Relaxed point defects in HgCN2 (P21/c)

Each is one defect in a periodic cell, named by the atoms that it adds and removes. Nearby atoms may have rearranged, and its site needn't be the most stable one. Unless it was free, the lattice is the bulk crystal's, which may come from another functional.

N in place of one Hg atom (C16Hg15N33, charge +1), loosely relaxed in r2SCAN+rVV10:
64
Lattice="2.8546 -6.9971 6.3366 -2.8546 -6.9971 -6.3366 10.9728 0 0.2978" pbc="T T T"
N 2.963 -7.951 -4.9
C 5.741 -5.637 -4.88
Hg 1.907 -6.154 -4.675
C -1.571 -7.672 -4.55
N 8.124 -7.357 -4.499
N -0.458 -7.989 -4.364
C 4.065 -8.067 -4.262
N 6.916 -5.412 -4.293
N 7.972 -6.074 -4.111
N 5.117 -8.177 -3.716
N 2.72 -5.997 -2.069
N 7.321 -2.591 -2.022
N 1.826 -9.522 -1.857
N 1.789 -2.475 -1.813
C 3.84 -6.012 -1.658
Hg 0.675 -11.275 -1.54
Hg 0.735 -7.772 -1.537
Hg 0.71 -4.263 -1.546
Hg 6.2 -11.343 -1.379
N 7.371 -9.596 -1.378
N -0.395 -6.032 -1.411
Hg 6.226 -4.345 -1.441
C 2.995 -2.479 -1.378
C 8.453 -2.542 -1.388
C 3.003 -9.547 -1.335
Hg 6.17 -7.821 -1.318
N 8.116 -6.149 -1.298
C 9.303 -6.086 -1.231
N 5.021 -6.036 -1.163
N 4.134 -2.514 -1.024
N 4.113 -9.592 -0.908
C 8.482 -9.677 -0.774
N 9.492 -2.488 -0.816
N 9.573 -9.785 -0.286
N 7.527 -12.405 1.028
N 1.41 -10.912 1.051
N 6.787 -4.344 1.137
N 1.253 -4.201 1.051
N 0.6 -7.702 1.197
C 2.505 -11.17 1.434
C 2.374 -4.349 1.437
N 6.016 -7.905 1.454
C 7.903 -4.366 1.564
Hg 4.67 -2.69 1.607
Hg 4.825 -9.609 1.652
C 1.767 -7.754 1.69
Hg 4.812 -6.15 1.68
Hg 9.849 -2.318 1.691
Hg 10.404 -5.977 1.835
N 3.693 -11.372 1.889
Hg 10.353 -9.631 1.862
C 7.219 -7.93 1.888
N 3.562 -4.444 1.912
N 2.888 -7.857 2.117
N 9.087 -4.316 2.054
N 8.363 -7.94 2.237
N 5.557 -5.994 4.284
N 11.034 -6.099 4.373
Hg 8.953 -7.835 4.738
Hg 3.5 -7.743 4.67
C 6.681 -6.01 4.68
C 12.155 -6.046 4.781
N 2.356 -6.015 4.99
N 7.871 -6.054 5.164

N in place of one Hg atom (C16Hg15N33, charge -1), loosely relaxed in r2SCAN+rVV10:
64
Lattice="2.8546 -6.9971 6.3366 -2.8546 -6.9971 -6.3366 10.9728 0 0.2978" pbc="T T T"
N -0.21 -7.688 -5.145
N 3.041 -7.968 -4.906
C -1.324 -7.512 -4.842
Hg 2.073 -6.106 -4.647
C 4.224 -8.079 -4.414
N 8.348 -7.58 -4.094
N 5.332 -8.187 -4.004
N 7.855 -6.675 -3.43
N 2.728 -6.076 -1.999
N 1.877 -9.607 -1.868
N 1.859 -2.565 -1.852
N 7.381 -9.583 -1.709
Hg 0.734 -7.871 -1.665
N -0.395 -6.135 -1.73
Hg 6.257 -7.788 -1.56
C 3.863 -6.065 -1.623
Hg 0.712 -4.353 -1.647
N 7.414 -2.568 -1.587
Hg 0.746 -11.382 -1.485
Hg 6.277 -4.373 -1.508
Hg 6.252 -11.351 -1.387
C 3.069 -9.597 -1.391
C 3.059 -2.593 -1.409
C 8.581 -9.597 -1.283
N 5.049 -6.073 -1.153
C 9.353 -6.166 -1.058
C 8.591 -2.59 -1.115
N 4.189 -9.617 -0.986
N 4.19 -2.654 -1.036
N 9.722 -9.622 -0.925
N 8.216 -6.193 -0.704
N 9.724 -2.637 -0.722
N 1.436 -11.238 0.983
N 1.249 -4.341 1.017
N 6.789 -11.414 1.177
C 2.546 -11.328 1.405
N 5.992 -7.873 1.376
C 2.377 -4.41 1.407
N 6.742 -4.345 1.441
N 11.405 -7.963 1.459
Hg 4.911 -9.67 1.586
Hg 4.818 -6.139 1.629
Hg 4.745 -2.715 1.607
C 7.887 -11.327 1.697
C 1.608 -7.945 1.686
Hg 10.259 -9.741 1.76
C 7.889 -4.459 1.756
Hg 10.182 -2.595 1.771
N 3.719 -11.392 1.919
C 7.142 -7.851 1.942
Hg 10.253 -6.229 1.868
N 3.567 -4.452 1.874
N 2.717 -7.92 2.119
N 9.107 -4.505 2.134
N 8.998 -11.301 2.27
N 8.231 -7.834 2.423
N 5.609 -6.099 4.287
N 11.095 -6.144 4.442
Hg 3.556 -7.84 4.664
C 6.726 -6.082 4.707
C 12.218 -6.131 4.849
Hg 9.043 -7.851 4.933
N 2.432 -6.128 5.024
N 7.904 -6.079 5.211

N in place of one Hg atom (C16Hg15N33, charge -3), loosely relaxed in r2SCAN+rVV10:
64
Lattice="2.8546 -6.9971 6.3366 -2.8546 -6.9971 -6.3366 10.9728 0 0.2978" pbc="T T T"
N 3.045 -8.008 -4.964
C -1.079 -8.186 -4.707
Hg 2.012 -6.219 -4.515
C 4.161 -8.356 -4.427
N 6.55 -6.134 -4.404
N -0.05 -8.011 -4.08
N 6.119 -4.896 -4.091
N 5.163 -8.809 -3.986
Hg 6.945 -7.364 -2.774
N 2.718 -5.949 -2.092
N 1.843 -2.431 -1.893
N 1.85 -9.49 -1.838
N 7.439 -9.258 -1.731
Hg 0.661 -7.766 -1.589
C 3.819 -5.884 -1.583
Hg 0.666 -11.22 -1.499
Hg 6.167 -10.928 -1.539
Hg 0.859 -4.269 -1.542
C 3.008 -2.346 -1.378
C 3.001 -9.544 -1.277
N 7.215 -2.41 -1.337
C 8.578 -9.402 -1.192
N -0.328 -5.964 -1.203
N 8.219 -5.677 -1.222
Hg 6.123 -4.209 -1.186
C 8.47 -2.447 -1.154
C 9.391 -5.822 -1.107
N 4.936 -5.902 -1.019
N 9.655 -2.502 -1.003
N 4.111 -2.263 -0.935
N 4.086 -9.628 -0.801
N 9.665 -9.506 -0.692
N 0.754 -1.305 0.925
N 1.39 -11.445 0.983
N 6.842 -11.303 1.115
N 1.346 -4.695 1.128
C 2.484 -11.496 1.446
N 6.034 -8.019 1.514
C 2.478 -4.635 1.495
N 6.787 -4.519 1.512
C 7.888 -11.543 1.617
Hg 4.916 -6.245 1.621
Hg 10.354 -2.826 1.586
Hg 4.594 -2.686 1.623
Hg 4.779 -9.716 1.656
N 11.473 -8.103 1.695
C 1.717 -8.03 1.747
C 7.962 -4.56 1.707
Hg 10.32 -6.364 1.915
N 3.678 -4.555 1.918
N 3.644 -11.506 2
Hg 10.272 -10 1.985
N 2.878 -7.984 2.046
C 7.202 -7.998 2.005
N 9.213 -4.571 1.956
N 8.322 -7.976 2.429
N 5.536 -5.977 4.443
N 10.942 -5.938 4.507
C 6.689 -5.846 4.722
Hg 3.451 -7.72 4.786
N 2.348 -5.946 4.836
C 12.101 -5.941 4.809
Hg 9 -7.574 4.985
N 7.919 -5.744 5.051

N in place of one Hg atom (C16Hg15N33, charge -2, atomic moments summing to 0.7 μB), loosely relaxed in r2SCAN+rVV10:
64
Lattice="2.8546 -6.9971 6.3366 -2.8546 -6.9971 -6.3366 10.9728 0 0.2978" pbc="T T T"
N -0.01 -7.891 -5.289
C -1.14 -7.948 -4.953
N 3.02 -7.976 -4.906
Hg 2.015 -6.139 -4.641
C 4.235 -8.095 -4.518
N 5.377 -8.227 -4.227
N 8.596 -7.982 -4.248
N 8.295 -6.966 -3.415
Hg 6.534 -7.184 -2.257
N 2.719 -6.082 -1.962
N 1.774 -9.569 -1.949
N 1.859 -2.522 -1.881
N 7.371 -9.524 -1.67
Hg 0.625 -7.838 -1.671
Hg 0.749 -4.311 -1.661
C 3.851 -6.067 -1.574
N -0.392 -6.043 -1.604
Hg 0.634 -11.32 -1.508
C 3.068 -2.56 -1.47
N 7.352 -2.486 -1.454
C 2.952 -9.565 -1.423
Hg 6.182 -11.205 -1.346
Hg 6.172 -4.282 -1.333
C 8.541 -9.599 -1.217
N 5.033 -6.086 -1.09
N 4.204 -2.621 -1.119
C 8.561 -2.525 -1.069
N 4.054 -9.592 -0.981
C 9.347 -5.973 -0.978
N 9.682 -9.604 -0.809
N 9.713 -2.594 -0.745
N 8.218 -5.891 -0.62
N 1.417 -11.185 0.927
N 1.258 -4.454 0.994
N 6.777 -11.479 1.274
C 2.514 -11.317 1.365
N 6.005 -7.926 1.431
C 2.389 -4.497 1.377
Hg 4.914 -9.706 1.534
N 11.4 -8.033 1.488
Hg 4.842 -6.185 1.604
N 6.718 -4.348 1.596
Hg 4.708 -2.725 1.63
C 1.607 -7.995 1.697
C 7.859 -11.373 1.822
Hg 10.213 -9.814 1.809
N 3.583 -4.509 1.827
C 7.88 -4.465 1.836
Hg 10.247 -2.747 1.837
N 3.683 -11.398 1.889
Hg 10.228 -6.284 1.879
C 7.152 -7.888 1.982
N 2.722 -7.951 2.118
N 9.115 -4.539 2.147
N 8.957 -11.329 2.424
N 8.245 -7.847 2.461
N 5.569 -6.048 4.312
N 11.059 -6.168 4.415
Hg 3.551 -7.799 4.686
C 6.685 -5.993 4.726
C 12.177 -6.138 4.831
Hg 9.02 -7.725 4.974
N 2.385 -6.106 5.015
N 7.867 -5.953 5.22

N in place of one C atom (C15Hg16N33, charge +1), loosely relaxed in r2SCAN+rVV10:
64
Lattice="2.8546 -6.9971 6.3366 -2.8546 -6.9971 -6.3366 10.9728 0 0.2978" pbc="T T T"
N 3.113 -7.954 -4.995
N 8.588 -7.952 -4.73
C -1.183 -7.941 -4.578
Hg 1.984 -6.188 -4.64
C 4.299 -7.956 -4.499
Hg 7.473 -6.177 -4.433
N -0.051 -7.92 -4.206
N 5.418 -7.946 -4.088
N 2.664 -6.069 -2.034
N 1.776 -9.54 -1.829
N 8.193 -5.917 -1.836
N 1.878 -2.527 -1.753
N 7.308 -9.558 -1.706
Hg 0.622 -7.8 -1.592
C 3.782 -6.103 -1.616
N 7.293 -2.535 -1.646
Hg 0.649 -11.301 -1.521
Hg 6.09 -7.873 -1.451
C 9.324 -5.948 -1.454
Hg 0.811 -4.334 -1.51
Hg 6.155 -11.284 -1.35
Hg 6.171 -4.404 -1.35
C 3.096 -2.555 -1.368
C 2.96 -9.545 -1.337
N -0.456 -6.003 -1.291
C 8.478 -9.548 -1.175
N 8.438 -2.519 -1.244
N 4.956 -6.138 -1.111
N 4.246 -2.606 -1.044
N 4.082 -9.566 -0.931
N 9.536 -2.535 -0.895
N 9.589 -9.56 -0.744
N 1.362 -11.414 1.092
N 1.364 -4.43 1.116
N 6.899 -4.383 1.107
N 6.87 -11.404 1.233
C 2.485 -11.438 1.496
N 5.986 -7.959 1.459
C 2.496 -4.451 1.493
C 8.009 -4.428 1.548
N 11.466 -7.96 1.571
C 7.98 -11.43 1.667
Hg 4.793 -9.687 1.659
Hg 4.848 -6.201 1.708
Hg 4.806 -2.684 1.663
Hg 10.292 -9.697 1.769
C 1.672 -7.958 1.783
Hg 10.345 -6.199 1.868
N 3.693 -4.456 1.947
Hg 10.326 -2.702 1.912
N 3.672 -11.448 1.982
C 7.15 -7.952 1.988
N 9.176 -4.459 2.075
N 9.157 -11.437 2.187
N 2.786 -7.94 2.21
N 8.264 -7.933 2.424
N 5.506 -6.033 4.316
N 11.023 -6.237 4.522
C 6.617 -5.973 4.749
Hg 3.614 -7.755 4.783
Hg 8.875 -7.765 4.876
C 12.15 -6.148 4.907
N 2.37 -6.067 5.075
N 7.787 -5.963 5.267

Hg in place of one N atom (C16Hg17N31, charge +1), loosely relaxed in r2SCAN+rVV10:
64
Lattice="2.8546 -6.9971 6.3366 -2.8546 -6.9971 -6.3366 10.9728 0 0.2978" pbc="T T T"
N 3.221 -8.024 -4.852
Hg 2.029 -6.253 -4.855
N 8.736 -7.992 -4.459
Hg 7.554 -6.265 -4.512
C -1.037 -7.885 -4.374
C 4.358 -7.892 -4.273
N 0.108 -7.787 -4.034
N 5.473 -7.787 -3.863
N 2.564 -6.188 -2.065
N 1.886 -2.558 -2.074
Hg 5.918 -4.297 -1.943
N 1.725 -9.508 -1.779
N 8.053 -5.832 -1.76
Hg 0.741 -4.317 -1.678
Hg 0.547 -7.734 -1.551
C 3.68 -6.155 -1.634
Hg 0.656 -11.304 -1.506
N 7.217 -9.625 -1.54
C 2.938 -9.536 -1.362
Hg 6.042 -7.857 -1.438
C 9.194 -5.871 -1.403
Hg 6.174 -11.494 -1.347
N 4.865 -6.082 -1.157
C 2.847 -2.396 -1.239
C 8.413 -9.588 -1.087
N 4.081 -9.583 -1.024
N 10.398 -5.927 -0.962
N 9.553 -9.565 -0.729
N 3.762 -2.168 -0.507
N 10.206 -2.365 -0.417
C 9.069 -2.107 -0.329
Hg 7.035 -2.657 -0.189
N 1.334 -4.426 1.003
N 1.335 -11.47 1.113
N 6.856 -11.442 1.173
N 5.907 -7.91 1.326
C 2.494 -11.505 1.406
N 6.946 -4.298 1.449
C 7.984 -11.503 1.536
Hg 4.772 -9.7 1.503
C 2.441 -4.459 1.454
N 11.477 -8.027 1.553
Hg 4.817 -6.123 1.586
Hg 10.349 -9.777 1.672
C 1.7 -8.02 1.705
N 3.717 -11.516 1.767
C 7.092 -7.907 1.751
C 8.088 -4.424 1.817
Hg 10.414 -6.24 1.857
Hg 4.655 -2.622 1.892
N 9.183 -11.53 2.015
N 3.6 -4.47 1.989
N 2.836 -7.979 2.066
N 8.244 -7.897 2.102
N 9.269 -4.525 2.242
Hg 10.531 -2.792 2.175
Hg 8.507 -8.311 4.321
N 5.501 -6.022 4.26
Hg 3.598 -7.724 4.482
N 11.051 -6.123 4.45
C 6.632 -6.091 4.653
C 12.167 -6.071 4.865
N 7.829 -6.23 5.076
N 2.379 -6.058 5.073

Hg in place of one N atom (C16Hg17N31, charge +3), loosely relaxed in r2SCAN+rVV10:
64
Lattice="2.8546 -6.9971 6.3366 -2.8546 -6.9971 -6.3366 10.9728 0 0.2978" pbc="T T T"
Hg 6.714 -6.963 -5.567
N 3.085 -7.968 -4.626
Hg 1.963 -6.178 -4.522
C 4.292 -7.853 -4.365
N 8.712 -8.001 -4.308
C -1.098 -7.95 -4.166
N 5.466 -7.703 -4.06
N 0.055 -7.824 -3.776
Hg 7.808 -5.278 -3.157
N 2.05 -2.499 -1.964
N 1.962 -9.775 -1.782
N 2.545 -6.166 -1.774
C 9.15 -5.704 -1.697
N 7.354 -2.536 -1.681
Hg 0.598 -7.911 -1.61
N 7.234 -9.502 -1.481
C 3.703 -6.068 -1.476
Hg 0.984 -4.333 -1.457
Hg 0.823 -11.46 -1.351
Hg 6.157 -11.282 -1.296
C 3.135 -9.687 -1.316
Hg 6.035 -7.786 -1.341
C 3.151 -2.447 -1.317
C 8.482 -9.526 -1.215
N 4.927 -5.996 -1.12
Hg 5.992 -4.138 -1.09
C 8.519 -2.471 -1.137
N 9.659 -9.594 -1.017
N 10.121 -5.667 -1.048
N 4.262 -9.551 -0.917
N 4.2 -2.464 -0.743
N 9.626 -2.411 -0.686
N 0.473 -7.839 0.758
N 1.399 -4.454 0.888
N 1.339 -11.483 1.247
N 6.864 -4.283 1.224
C 1.611 -7.881 1.402
N 6.005 -7.907 1.443
C 2.484 -4.505 1.397
Hg 10.203 -9.555 1.457
C 2.482 -11.442 1.613
C 7.986 -4.338 1.636
Hg 4.848 -9.672 1.665
Hg 10.251 -6.168 1.71
N 9.299 -11.455 1.809
Hg 4.856 -6.192 1.786
N 6.822 -11.423 1.939
C 8.01 -11.434 1.937
C 7.192 -7.928 1.919
Hg 4.749 -2.722 1.919
N 2.639 -7.909 1.989
N 3.598 -4.529 2.012
Hg 10.475 -2.786 2.037
N 3.674 -11.408 2.055
N 9.151 -4.431 2.156
N 8.324 -7.951 2.309
N 11.24 -5.884 4.004
N 5.659 -6.111 4.408
Hg 3.609 -7.891 4.527
C 12.268 -6.024 4.561
Hg 9.062 -7.785 4.841
C 6.775 -6.082 4.817
N 2.369 -6.192 5.004
N 7.967 -6.072 5.316

Hg in place of one N atom (C16Hg17N31, charge -1), loosely relaxed in r2SCAN+rVV10:
64
Lattice="2.8546 -6.9971 6.3366 -2.8546 -6.9971 -6.3366 10.9728 0 0.2978" pbc="T T T"
N 3.198 -7.973 -4.885
N 8.656 -7.88 -4.656
Hg 2.054 -6.2 -4.706
Hg 7.483 -6.148 -4.588
C -1.131 -7.845 -4.483
C 4.358 -7.929 -4.354
N -0.006 -7.828 -4.082
N 5.467 -7.861 -3.915
N 3.145 -5.567 -2.547
Hg 9.21 -4.769 -2.282
N 1.786 -9.351 -1.856
C 4.103 -5.738 -1.865
N 7.32 -9.661 -1.835
N 1.779 -2.645 -1.736
Hg 0.674 -11.206 -1.642
N 7.284 -2.334 -1.55
Hg 6.038 -11.282 -1.473
Hg 0.761 -7.379 -1.52
Hg 0.952 -4.739 -1.463
C 2.985 -9.375 -1.423
Hg 6.254 -7.771 -1.438
C 8.47 -9.834 -1.301
Hg 6.295 -4.175 -1.278
C 2.965 -2.571 -1.276
N 5.115 -5.902 -1.095
N 4.126 -9.383 -1.046
C 8.409 -2.202 -0.955
N 4.095 -2.542 -0.871
N 9.555 -9.961 -0.83
C 8.264 -6.78 -0.786
N 9.49 -2.118 -0.465
N 9.228 -7.191 -0.244
N 1.459 -11.461 0.731
N 6.894 -11.413 0.999
C 2.573 -11.466 1.161
N 1.347 -4.345 1.182
N 6.87 -4.419 1.293
N 5.998 -7.985 1.374
C 7.987 -11.439 1.464
C 2.489 -4.4 1.526
Hg 4.81 -9.698 1.579
N 11.501 -7.992 1.64
Hg 4.864 -6.199 1.61
C 8.016 -4.465 1.631
N 3.716 -11.468 1.721
Hg 4.835 -2.677 1.712
Hg 10.273 -9.68 1.751
C 1.718 -8.005 1.798
Hg 10.382 -6.214 1.892
N 3.697 -4.453 1.936
Hg 10.36 -2.676 1.854
N 9.142 -11.445 2.027
C 7.13 -8.021 1.975
N 9.22 -4.482 2.039
N 2.853 -7.966 2.166
N 8.21 -8.054 2.474
N 5.441 -6.085 4.159
N 11.039 -6.102 4.469
C 6.534 -6.011 4.623
Hg 3.484 -7.878 4.749
C 12.173 -6.08 4.844
Hg 8.831 -7.702 4.917
N 2.4 -6.053 4.992
N 7.687 -5.958 5.181

Hg in place of one N atom (C16Hg17N31, charge -3), loosely relaxed in r2SCAN+rVV10:
64
Lattice="2.8546 -6.9971 6.3366 -2.8546 -6.9971 -6.3366 10.9728 0 0.2978" pbc="T T T"
N 3.145 -8.008 -4.954
C -0.876 -8.172 -4.709
Hg 2.039 -6.197 -4.715
C 4.25 -8.176 -4.333
N 0.13 -7.952 -4.056
Hg 7.413 -6.307 -4.143
N 5.293 -8.392 -3.802
N 3.117 -5.627 -2.536
Hg 9.118 -4.848 -2.255
N 7.429 -9.586 -1.895
N 1.905 -9.416 -1.907
C 4.088 -5.777 -1.869
N 1.815 -2.673 -1.921
Hg 0.739 -11.207 -1.597
Hg 0.71 -7.407 -1.606
Hg 0.812 -4.746 -1.585
Hg 6.096 -11.183 -1.472
Hg 6.32 -7.712 -1.541
N 7.277 -2.296 -1.516
C 3.064 -9.423 -1.388
C 2.973 -2.616 -1.399
C 8.565 -9.761 -1.339
Hg 6.249 -4.133 -1.311
N 5.114 -5.91 -1.116
C 8.423 -2.16 -0.975
N 4.176 -9.397 -0.925
N 4.082 -2.579 -0.935
N 9.64 -9.901 -0.845
C 8.233 -6.692 -0.579
N 9.519 -2.05 -0.526
N 9.183 -7.184 -0.083
N 1.431 -11.196 0.788
N 0.99 -1.352 0.898
N 6.722 -11.333 0.953
N 1.355 -4.617 1.014
C 2.538 -11.35 1.21
N 6.87 -4.39 1.333
N 6.05 -7.951 1.398
C 2.479 -4.577 1.417
C 7.73 -11.123 1.594
Hg 4.871 -9.71 1.626
N 11.505 -8.008 1.634
Hg 4.87 -6.215 1.589
C 8.013 -4.413 1.681
Hg 4.694 -2.673 1.667
N 3.677 -11.464 1.761
Hg 10.18 -9.622 1.805
C 1.732 -8.035 1.758
Hg 10.434 -2.679 1.763
N 3.662 -4.524 1.882
Hg 10.388 -6.202 1.958
N 2.877 -7.997 2.098
C 7.134 -7.858 2.068
N 9.218 -4.424 2.09
N 8.726 -10.985 2.332
N 8.18 -7.748 2.622
N 5.472 -6.08 4.201
N 11.043 -6.047 4.48
Hg 3.516 -7.879 4.73
C 6.564 -5.962 4.664
C 12.202 -6.029 4.797
N 2.444 -6.02 4.857
Hg 8.881 -7.617 5.003
N 7.709 -5.864 5.22

Hg in place of one N atom (C16Hg17N31, charge +2, atomic moments summing to 0.7 μB), loosely relaxed in r2SCAN+rVV10:
64
Lattice="2.8546 -6.9971 6.3366 -2.8546 -6.9971 -6.3366 10.9728 0 0.2978" pbc="T T T"
Hg 6.799 -6.863 -5.481
N 3.104 -7.991 -4.621
Hg 1.987 -6.195 -4.517
C -1.089 -8.001 -4.391
N 8.668 -8.026 -4.404
C 4.314 -7.874 -4.363
N 0.077 -7.926 -4.072
N 5.482 -7.718 -4.057
Hg 7.904 -5.268 -3.004
N 1.921 -2.565 -1.913
N 2.564 -6.165 -1.823
N 1.901 -9.643 -1.74
N 7.299 -2.462 -1.665
Hg 0.658 -7.856 -1.639
C 9.2 -6.198 -1.637
C 3.71 -6.073 -1.496
N -0.651 -5.977 -1.517
Hg 0.7 -4.304 -1.529
C 3.11 -9.567 -1.357
N 7.289 -9.452 -1.442
Hg 0.824 -11.39 -1.343
Hg 6.18 -11.213 -1.287
Hg 6.097 -7.723 -1.336
C 3.047 -2.54 -1.304
C 8.541 -9.48 -1.199
Hg 5.969 -4.114 -1.151
N 4.923 -5.981 -1.093
C 8.47 -2.449 -1.13
N 9.717 -9.555 -1.005
N 4.26 -9.473 -1.039
N 4.121 -2.525 -0.78
N 9.58 -2.438 -0.684
N 1.4 -4.446 0.911
N 0.484 -7.872 1.023
N 1.338 -11.553 1.225
N 6.866 -4.322 1.184
C 2.472 -4.497 1.433
C 2.503 -11.477 1.505
N 5.985 -7.903 1.463
Hg 4.858 -9.67 1.627
Hg 10.25 -9.595 1.559
C 1.625 -7.913 1.622
C 7.983 -4.373 1.603
N 3.721 -11.419 1.842
Hg 4.85 -6.171 1.776
Hg 10.272 -6.185 1.763
N 9.317 -11.467 1.859
N 6.84 -11.42 1.926
C 8.03 -11.426 1.939
C 7.169 -7.922 1.949
Hg 4.714 -2.71 1.854
Hg 10.453 -2.803 2.024
N 2.705 -7.948 2.122
N 3.593 -4.517 2.057
N 9.147 -4.453 2.132
N 8.294 -7.945 2.348
N 11.225 -5.758 4.088
N 5.638 -6.031 4.43
Hg 3.57 -7.859 4.541
C 12.259 -5.943 4.623
C 6.76 -5.996 4.823
Hg 9.028 -7.719 4.866
N 2.384 -6.128 5.024
N 7.958 -5.98 5.301

Hg in place of one N atom (C16Hg17N31, charge -2, atomic moments summing to 0.7 μB), loosely relaxed in r2SCAN+rVV10:
64
Lattice="2.8546 -6.9971 6.3366 -2.8546 -6.9971 -6.3366 10.9728 0 0.2978" pbc="T T T"
N 3.253 -7.906 -4.877
C -1.105 -7.886 -4.767
N 8.634 -7.871 -4.791
Hg 2.02 -6.178 -4.601
N 0.06 -7.904 -4.503
Hg 7.488 -6.109 -4.503
C 4.393 -7.875 -4.318
N 5.489 -7.829 -3.835
N 2.893 -5.45 -2.422
Hg 9.101 -5.088 -2.224
N 2.131 -9.564 -2.067
N 7.662 -9.868 -2.019
C 3.883 -5.593 -1.766
N 1.895 -2.545 -1.81
Hg 0.576 -7.48 -1.662
Hg 0.801 -11.242 -1.64
C 3.263 -9.491 -1.576
N 7.334 -2.406 -1.63
Hg 6.312 -11.361 -1.452
C 8.777 -9.909 -1.443
Hg 0.683 -4.691 -1.356
Hg 5.914 -7.977 -1.317
Hg 6.237 -4.194 -1.34
C 3.058 -2.494 -1.311
N 4.381 -9.429 -1.081
N 4.907 -5.772 -1.04
C 8.466 -2.292 -1.047
N 9.852 -9.85 -0.898
N 4.179 -2.514 -0.87
C 7.774 -7.189 -0.69
N 9.55 -2.198 -0.564
N 8.786 -7.194 -0.106
N 1.378 -11.271 0.777
N 6.815 -11.324 1.084
C 2.488 -11.361 1.216
N 1.349 -4.315 1.154
N 6.809 -4.388 1.264
C 7.931 -11.36 1.505
C 2.486 -4.383 1.519
N 5.934 -7.976 1.623
N 11.44 -7.921 1.592
C 7.952 -4.441 1.612
Hg 4.859 -2.649 1.649
Hg 10.236 -9.627 1.681
C 1.66 -7.94 1.74
Hg 4.824 -6.176 1.666
N 3.62 -11.45 1.773
Hg 4.765 -9.705 1.809
Hg 10.327 -6.166 1.822
Hg 10.339 -2.655 1.838
N 9.104 -11.374 2.006
N 9.153 -4.458 2.021
N 3.679 -4.428 1.957
N 2.797 -7.924 2.102
C 7.087 -7.986 2.162
N 8.199 -7.997 2.59
N 5.6 -5.978 4.264
N 11.126 -6.182 4.441
C 6.687 -5.943 4.745
Hg 3.564 -7.844 4.763
C 12.249 -6.12 4.844
Hg 8.921 -7.738 4.989
N 2.461 -6.061 5.019
N 7.833 -5.939 5.318

Hg in place of one N atom (C16Hg17N31, charge -4, atomic moments summing to 0.7 μB), loosely relaxed in r2SCAN+rVV10:
64
Lattice="2.8546 -6.9971 6.3366 -2.8546 -6.9971 -6.3366 10.9728 0 0.2978" pbc="T T T"
N 3.306 -7.914 -4.955
C -0.759 -8.126 -4.896
Hg 2.039 -6.156 -4.628
C 4.353 -8.117 -4.275
N 0.272 -7.881 -4.288
Hg 7.401 -6.34 -4.27
N 5.362 -8.374 -3.68
N 2.904 -5.453 -2.467
Hg 9.048 -5.02 -2.265
N 2.298 -9.705 -2.156
N 7.728 -9.857 -2.108
N 1.971 -2.495 -2.03
C 3.877 -5.61 -1.788
Hg 0.807 -11.192 -1.595
Hg 0.633 -7.444 -1.568
N 7.319 -2.403 -1.559
Hg 6.312 -11.299 -1.49
C 3.344 -9.571 -1.528
C 8.793 -9.938 -1.446
Hg 5.944 -7.955 -1.383
Hg 0.588 -4.541 -1.41
C 3.085 -2.461 -1.444
Hg 6.214 -4.198 -1.309
N 4.878 -5.796 -1.032
C 8.449 -2.217 -0.996
N 4.389 -9.433 -0.892
N 4.168 -2.481 -0.907
N 9.804 -9.944 -0.79
C 7.781 -7.203 -0.688
N 9.518 -2.005 -0.52
N 8.81 -7.137 -0.139
N 1.346 -11.063 0.769
N 1.074 -1.349 0.779
N 6.657 -11.219 0.978
C 2.447 -11.274 1.202
N 1.331 -4.606 1.153
N 6.81 -4.355 1.324
C 2.465 -4.544 1.52
C 7.675 -11.094 1.628
N 5.974 -7.909 1.616
C 7.973 -4.385 1.613
Hg 4.774 -2.614 1.613
N 3.569 -11.444 1.745
Hg 4.81 -9.711 1.75
C 1.647 -8.002 1.708
N 11.381 -7.983 1.738
Hg 4.821 -6.168 1.703
Hg 10.137 -9.653 1.818
Hg 10.473 -2.6 1.775
N 2.821 -7.982 1.927
Hg 10.31 -6.178 1.881
N 9.196 -4.393 1.936
N 3.656 -4.455 1.952
C 7.098 -7.814 2.195
N 8.685 -11.039 2.355
N 8.192 -7.713 2.659
N 5.547 -6.004 4.371
N 11.04 -6.148 4.512
Hg 3.579 -7.824 4.66
C 12.21 -6.091 4.777
N 2.465 -6.04 4.767
C 6.656 -5.927 4.797
Hg 8.916 -7.704 5.029
N 7.823 -5.881 5.311

C in place of one N atom (C17Hg16N31, charge -1), relaxed in r2SCAN+rVV10:
64
Lattice="2.8546 -6.9971 6.3366 -2.8546 -6.9971 -6.3366 10.9728 0 0.2978" pbc="T T T"
N 8.586 -7.975 -4.76
N 3.086 -7.945 -4.84
C -1.205 -7.939 -4.567
Hg 1.972 -6.173 -4.6
Hg 7.42 -6.234 -4.542
C 4.275 -7.96 -4.372
N -0.084 -7.899 -4.161
N 5.403 -7.965 -3.984
N 2.699 -6.065 -1.981
N 8.19 -6.157 -1.931
N 1.785 -2.549 -1.871
N 1.848 -9.55 -1.802
C 7.306 -2.579 -1.796
N 7.325 -9.542 -1.66
C 3.824 -6.048 -1.58
Hg 0.672 -4.319 -1.551
Hg 0.7 -11.291 -1.451
Hg 0.652 -7.825 -1.526
C 9.303 -6.09 -1.51
Hg 6.145 -7.809 -1.407
Hg 6.183 -4.292 -1.367
Hg 6.207 -11.33 -1.325
C 3.037 -9.566 -1.334
N -0.493 -6.049 -1.303
C 2.932 -2.541 -1.291
C 8.529 -9.541 -1.21
C 8.539 -2.584 -1.196
N 5.011 -6.039 -1.102
N 4.164 -9.6 -0.943
N 9.659 -9.563 -0.836
N 4.018 -2.549 -0.807
N 9.624 -2.598 -0.709
N 1.366 -4.37 1.037
N 1.304 -11.311 1.145
N 0.56 -7.915 1.126
N 6.74 -11.409 1.212
N 5.952 -7.931 1.411
N 6.825 -4.428 1.35
C 7.902 -11.496 1.526
C 2.44 -11.391 1.507
C 2.473 -4.423 1.479
Hg 4.809 -9.684 1.664
C 1.72 -7.869 1.656
C 7.961 -4.468 1.71
Hg 4.78 -2.688 1.704
C 7.167 -7.912 1.819
Hg 4.825 -6.177 1.753
Hg 10.342 -6.216 1.815
N 9.107 -11.528 1.879
N 3.64 -11.441 1.942
Hg 10.289 -2.719 1.876
N 3.64 -4.45 2.002
N 2.823 -7.872 2.123
N 9.165 -4.494 2.145
N 8.309 -7.874 2.151
Hg 10.369 -9.667 2.283
N 5.561 -6.095 4.365
N 11.077 -5.97 4.404
Hg 3.491 -7.805 4.706
C 6.692 -6.086 4.751
C 12.19 -5.999 4.827
Hg 9.024 -7.86 4.902
N 2.394 -6.042 5.035
N 7.883 -6.09 5.216
